Relaxed crystal structures

SrAg5Bi3 (P6mm), relaxed in r2SCAN:
{"group": "P6mm", "cell": {"a": 5.913, "c": 7.543}, "sites": [["Sr", "1a", 0, 0, 0], ["Ag", "2b", "1/3", "2/3", 0.3656], ["Ag", "3c", 0.5, 0, 0.6616], ["Bi", "1a", 0, 0, 0.4912], ["Bi", "2b", "1/3", "2/3", 0.9892]]}

SrAg5Bi3 (Cmcm), relaxed in r2SCAN:
{"group": "Cmcm", "cell": {"a": 4.654, "b": 14.188, "c": 13.945}, "sites": [["Sr", "4c", 0, 0.9313, 0.25], ["Ag", "8f", 0, 0.6051, 0.1441], ["Ag", "8f", 0, 0.1918, 0.0345], ["Ag", "4a", 0, 0, 0], ["Bi", "8f", 0, 0.3929, 0.0757], ["Bi", "4c", 0, 0.1903, 0.25]]}

SrAg5Bi3 (P-3), relaxed in r2SCAN:
{"group": "P-3", "cell": {"a": 5.117, "c": 21.125}, "sites": [["Ag", "6g", 0.3278, -0.0042, 0.0546], ["Ag", "2d", "2/3", "1/3", 0.163], ["Bi", "2d", "1/3", "2/3", 0.1764], ["Sr", "2c", 0, 0, 0.2609], ["Bi", "2d", "2/3", "1/3", 0.3501], ["Ag", "2d", "1/3", "2/3", 0.3423], ["Bi", "2d", "1/3", "2/3", 0.5065]]}

SrAg2Bi4 (P-3m1), relaxed in r2SCAN:
{"group": "P-3m1", "cell": {"a": 5.245, "c": 9.75}, "sites": [["Sr", "1a", 0, 0, 0], ["Bi", "2d", "2/3", "1/3", 0.1835], ["Ag", "2d", "1/3", "2/3", 0.1731], ["Bi", "2d", "2/3", "1/3", 0.4971]]}

SrAg5Bi3 (P3), relaxed in r2SCAN:
{"group": "P3", "cell": {"a": 4.928, "c": 87.726}, "sites": [["Ag", "3d", 0.3329, 0.0019, 0], ["Ag", "1a", 0, 0, 0.0273], ["Ag", "1b", "1/3", "2/3", 0.0277], ["Ag", "1c", "2/3", "1/3", 0.0273], ["Ag", "3d", 0.6672, 0.0005, 0.0549], ["Ag", "3d", 0.3333, -0.0003, 0.0824], ["Ag", "1a", 0, 0, 0.1099], ["Ag", "1b", "1/3", "2/3", 0.1099], ["Ag", "1c", "2/3", "1/3", 0.1099], ["Ag", "3d", 0.6666, -0.0002, 0.1374], ["Ag", "3d", 0.3333, 0, 0.1649], ["Ag", "1a", 0, 0, 0.1924], ["Ag", "1b", "1/3", "2/3", 0.1922], ["Ag", "1c", "2/3", "1/3", 0.1924], ["Ag", "3d", 0.6654, -0.0013, 0.2197], ["Ag", "3d", 0.3355, -0.0003, 0.2471], ["Ag", "1a", 0, 0, 0.2736], ["Ag", "1c", "2/3", "1/3", 0.2752], ["Bi", "1b", "1/3", "2/3", 0.2874], ["Sr", "1a", 0, 0, 0.311], ["Bi", "1c", "2/3", "1/3", 0.3357], ["Ag", "1b", "1/3", "2/3", 0.3325], ["Sr", "1a", 0, 0, 0.3601], ["Bi", "1b", "1/3", "2/3", 0.3846], ["Ag", "1c", "2/3", "1/3", 0.3849], ["Sr", "1a", 0, 0, 0.4097], ["Bi", "1c", "2/3", "1/3", 0.4338], ["Ag", "1b", "1/3", "2/3", 0.4357], ["Sr", "1a", 0, 0, 0.4593], ["Bi", "1b", "1/3", "2/3", 0.4831], ["Ag", "1c", "2/3", "1/3", 0.4857], ["Sr", "1a", 0, 0, 0.5088], ["Bi", "1c", "2/3", "1/3", 0.5323], ["Ag", "1b", "1/3", "2/3", 0.5355], ["Sr", "1a", 0, 0, 0.5582], ["Bi", "1b", "1/3", "2/3", 0.5813], ["Ag", "1c", "2/3", "1/3", 0.5853], ["Sr", "1a", 0, 0, 0.6073], ["Bi", "1c", "2/3", "1/3", 0.6299], ["Ag", "1b", "1/3", "2/3", 0.6357], ["Sr", "1a", 0, 0, 0.6561], ["Bi", "1b", "1/3", "2/3", 0.6769], ["Ag", "1c", "2/3", "1/3", 0.6853], ["Bi", "1a", 0, 0, 0.7025], ["Bi", "1c", "2/3", "1/3", 0.7211], ["Bi", "1b", "1/3", "2/3", 0.7413], ["Bi", "1a", 0, 0, 0.7597], ["Bi", "1c", "2/3", "1/3", 0.7792], ["Bi", "1b", "1/3", "2/3", 0.7985], ["Bi", "1a", 0, 0, 0.8168], ["Bi", "1c", "2/3", "1/3", 0.8373], ["Bi", "1b", "1/3", "2/3", 0.8551], ["Bi", "1a", 0, 0, 0.8762], ["Bi", "1c", "2/3", "1/3", 0.8937], ["Bi", "1b", "1/3", "2/3", 0.9155], ["Bi", "1a", 0, 0, 0.9327], ["Bi", "1c", "2/3", "1/3", 0.955], ["Bi", "1b", "1/3", "2/3", 0.9713]]}

SrAg5Bi3 (P1), relaxed in r2SCAN:
{"group": "P1", "cell": {"a": 4.94, "b": 4.976, "c": 88.534, "alpha": 89.07, "beta": 91.12, "gamma": 120.56}, "sites": [["Ag", "1a", 0.3333, 0, 0], ["Ag", "1a", 0.0029, 0.3379, 0], ["Ag", "1a", 0.6698, 0.6749, 0.0012], ["Ag", "1a", 0.0121, 0.0088, 0.0275], ["Ag", "1a", 0.3418, 0.6732, 0.0274], ["Ag", "1a", 0.6771, 0.339, 0.0279], ["Ag", "1a", 0.6859, 0.0074, 0.0547], ["Ag", "1a", 0.0203, 0.6755, 0.0547], ["Ag", "1a", 0.352, 0.3414, 0.0547], ["Ag", "1a", 0.3624, 0.0098, 0.0819], ["Ag", "1a", 0.0287, 0.343, 0.0819], ["Ag", "1a", 0.6957, 0.6762, 0.0818], ["Ag", "1a", 0.0387, 0.0117, 0.109], ["Ag", "1a", 0.3722, 0.6782, 0.109], ["Ag", "1a", 0.7055, 0.3454, 0.109], ["Ag", "1a", 0.7147, 0.0128, 0.1361], ["Ag", "1a", 0.0485, 0.6798, 0.1361], ["Ag", "1a", 0.3814, 0.3462, 0.1362], ["Ag", "1a", 0.3913, 0.0149, 0.1633], ["Ag", "1a", 0.0578, 0.3482, 0.1633], ["Ag", "1a", 0.7248, 0.6816, 0.1633], ["Ag", "1a", 0.0678, 0.0169, 0.1905], ["Ag", "1a", 0.401, 0.6832, 0.1903], ["Ag", "1a", 0.7345, 0.3502, 0.1905], ["Ag", "1a", 0.7428, 0.0171, 0.2175], ["Ag", "1a", 0.0786, 0.6854, 0.2175], ["Ag", "1a", 0.4107, 0.3527, 0.2175], ["Ag", "1a", 0.4229, 0.0191, 0.2446], ["Ag", "1a", 0.0873, 0.3561, 0.2445], ["Ag", "1a", 0.7509, 0.684, 0.2446], ["Ag", "1a", 0.096, 0.0235, 0.2707], ["Ag", "1a", 0.7656, 0.357, 0.2723], ["Bi", "1a", 0.4365, 0.6898, 0.2844], ["Sr", "1a", 0.1141, 0.0209, 0.3074], ["Bi", "1a", 0.785, 0.3505, 0.3321], ["Ag", "1a", 0.453, 0.6847, 0.3281], ["Sr", "1a", 0.1233, 0.0134, 0.3558], ["Bi", "1a", 0.465, 0.6766, 0.3805], ["Ag", "1a", 0.7952, 0.3431, 0.3793], ["Sr", "1a", 0.1383, 0.0063, 0.4048], ["Bi", "1a", 0.8111, 0.336, 0.4292], ["Ag", "1a", 0.4807, 0.6697, 0.4296], ["Sr", "1a", 0.1524, -0.0009, 0.4539], ["Bi", "1a", 0.492, 0.6621, 0.4779], ["Ag", "1a", 0.823, 0.3282, 0.4794], ["Sr", "1a", 0.1638, -0.0085, 0.503], ["Bi", "1a", 0.8378, 0.3215, 0.5266], ["Ag", "1a", 0.5078, 0.6548, 0.5289], ["Sr", "1a", 0.1802, -0.0155, 0.5519], ["Bi", "1a", 0.5188, 0.6475, 0.5753], ["Ag", "1a", 0.8503, 0.3133, 0.5782], ["Sr", "1a", 0.1903, -0.0237, 0.6007], ["Bi", "1a", 0.8653, 0.3063, 0.6237], ["Ag", "1a", 0.5366, 0.6385, 0.6276], ["Sr", "1a", 0.2132, -0.0355, 0.6494], ["Bi", "1a", 0.5563, 0.6211, 0.6705], ["Ag", "1a", 0.8863, 0.2862, 0.6755], ["Bi", "1a", 0.3163, 0.844, 0.6976], ["Bi", "1a", 0.9695, 0.2092, 0.7153], ["Bi", "1a", 0.6744, 0.4591, 0.7371], ["Bi", "1a", 0.3171, 0.8475, 0.7557], ["Bi", "1a", 1.0111, 0.0922, 0.7768], ["Bi", "1a", 0.6554, 0.4878, 0.7958], ["Bi", "1a", 0.3425, 0.7315, 0.8165], ["Bi", "1a", 0.9891, 0.133, 0.8358], ["Bi", "1a", 0.6693, 0.3755, 0.856], ["Bi", "1a", 0.3184, 0.7822, 0.8757], ["Bi", "1a", 0.994, 0.0253, 0.8956], ["Bi", "1a", 0.6442, 0.4357, 0.9156], ["Bi", "1a", 0.3137, 0.6788, 0.935], ["Bi", "1a", 0.9655, 0.0856, 0.9557], ["Bi", "1a", 0.6408, 0.3753, 0.9727]]}

SrAg5Bi3 (Pnma), relaxed in r2SCAN:
{"group": "Pnma", "cell": {"a": 22.849, "b": 4.578, "c": 8.637}, "sites": [["Sr", "4c", 0.1562, 0.25, 0.8749], ["Ag", "4c", 0.2866, 0.25, 0.652], ["Ag", "4c", 0.4998, 0.25, 0.3791], ["Ag", "4c", 0.0046, 0.25, 0.635], ["Ag", "4c", 0.0812, 0.25, 0.3705], ["Ag", "4c", 0.2854, 0.25, 0.1002], ["Bi", "4c", 0.4137, 0.25, 0.1206], ["Bi", "4c", 0.2105, 0.25, 0.3766], ["Bi", "4c", 0.4147, 0.25, 0.6244]]}

SrAg5Bi3 (P4/nmm), relaxed in r2SCAN:
{"group": "P4/nmm", "origin": 2, "cell": {"a": 4.701, "c": 20.297}, "sites": [["Bi", "2a", 0.75, 0.25, 0], ["Ag", "2c", 0.25, 0.25, 0.0894], ["Sr", "2c", 0.25, 0.25, 0.8365], ["Bi", "2c", 0.25, 0.25, 0.2257], ["Ag", "4f", 0.75, 0.25, 0.3116], ["Bi", "2c", 0.25, 0.25, 0.5938], ["Ag", "2c", 0.25, 0.25, 0.4064], ["Ag", "2b", 0.75, 0.25, 0.5]]}

SrAg5Bi3 (P21/m), relaxed in r2SCAN:
{"group": "P2_1/m", "cell": {"a": 4.863, "b": 4.758, "c": 39.238, "beta": 92.01}, "sites": [["Sr", "2e", 0.2184, 0.25, 0.2829], ["Sr", "2e", 0.2662, 0.25, 0.0621], ["Ag", "2e", 0.1621, 0.25, 0.3862], ["Ag", "2e", 0.1687, 0.25, 0.4624], ["Ag", "2e", 0.1853, 0.25, 0.5381], ["Ag", "2e", 0.2063, 0.25, 0.6139], ["Ag", "2e", 0.6601, 0.25, 0.3483], ["Ag", "2e", 0.664, 0.25, 0.4241], ["Ag", "2e", 0.6761, 0.25, 0.4999], ["Ag", "2e", 0.695, 0.25, 0.5757], ["Ag", "2e", 0.7264, 0.25, 0.6517], ["Ag", "2e", 0.7551, 0.25, -0.0002], ["Bi", "2e", 0.2399, 0.25, 0.9542], ["Bi", "2e", 0.2568, 0.25, 0.6971], ["Bi", "2e", 0.724, 0.25, 0.2126], ["Bi", "2e", 0.6908, 0.25, 0.7878], ["Bi", "2e", 0.7527, 0.25, 0.1344], ["Bi", "2e", 0.8366, 0.25, 0.8654]]}

SrAg5Bi3 (P21/m), no spin, relaxed in r2SCAN:
{"group": "P2_1/m", "cell": {"a": 4.885, "b": 4.757, "c": 78.018, "beta": 91.64}, "sites": [["Ag", "2e", 0.7541, 0.25, -0.0001], ["Bi", "2e", 0.7583, 0.75, 0.0229], ["Sr", "2e", 0.2633, 0.25, 0.0311], ["Bi", "2e", 0.7512, 0.25, 0.0674], ["Bi", "2e", 0.1647, 0.75, 0.0676], ["Bi", "2e", 0.7177, 0.25, 0.1068], ["Bi", "2e", 0.3037, 0.75, 0.1066], ["Sr", "2e", 0.2078, 0.25, 0.143], ["Bi", "2e", 0.714, 0.75, 0.1516], ["Ag", "2e", 0.7144, 0.25, 0.1744], ["Ag", "2e", 0.2252, 0.75, 0.1742], ["Bi", "2e", 0.2294, 0.25, 0.1974], ["Sr", "2e", 0.7338, 0.75, 0.2052], ["Bi", "2e", 0.2173, 0.75, 0.2414], ["Bi", "2e", 0.6318, 0.25, 0.2415], ["Bi", "2e", 0.1939, 0.75, 0.2808], ["Bi", "2e", 0.7725, 0.25, 0.2806], ["Sr", "2e", 0.6882, 0.75, 0.3158], ["Bi", "2e", 0.2117, 0.25, 0.326], ["Ag", "2e", 0.1274, 0.75, 0.3486], ["Ag", "2e", 0.7402, 0.25, 0.3485], ["Ag", "2e", 0.628, 0.75, 0.3676], ["Ag", "2e", 0.2599, 0.25, 0.3675], ["Ag", "2e", 0.1293, 0.75, 0.3866], ["Ag", "2e", 0.7711, 0.25, 0.3866], ["Ag", "2e", 0.6333, 0.75, 0.4057], ["Ag", "2e", 0.2803, 0.25, 0.4055], ["Ag", "2e", 0.1401, 0.75, 0.4245], ["Ag", "2e", 0.7901, 0.25, 0.4245], ["Ag", "2e", 0.6475, 0.75, 0.4434], ["Ag", "2e", 0.2988, 0.25, 0.4434], ["Ag", "2e", 0.1558, 0.75, 0.4623], ["Ag", "2e", 0.8085, 0.25, 0.4622], ["Ag", "2e", 0.6643, 0.75, 0.4811], ["Ag", "2e", 0.3177, 0.25, 0.4811], ["Ag", "2e", 0.8268, 0.25, 0.5]]}
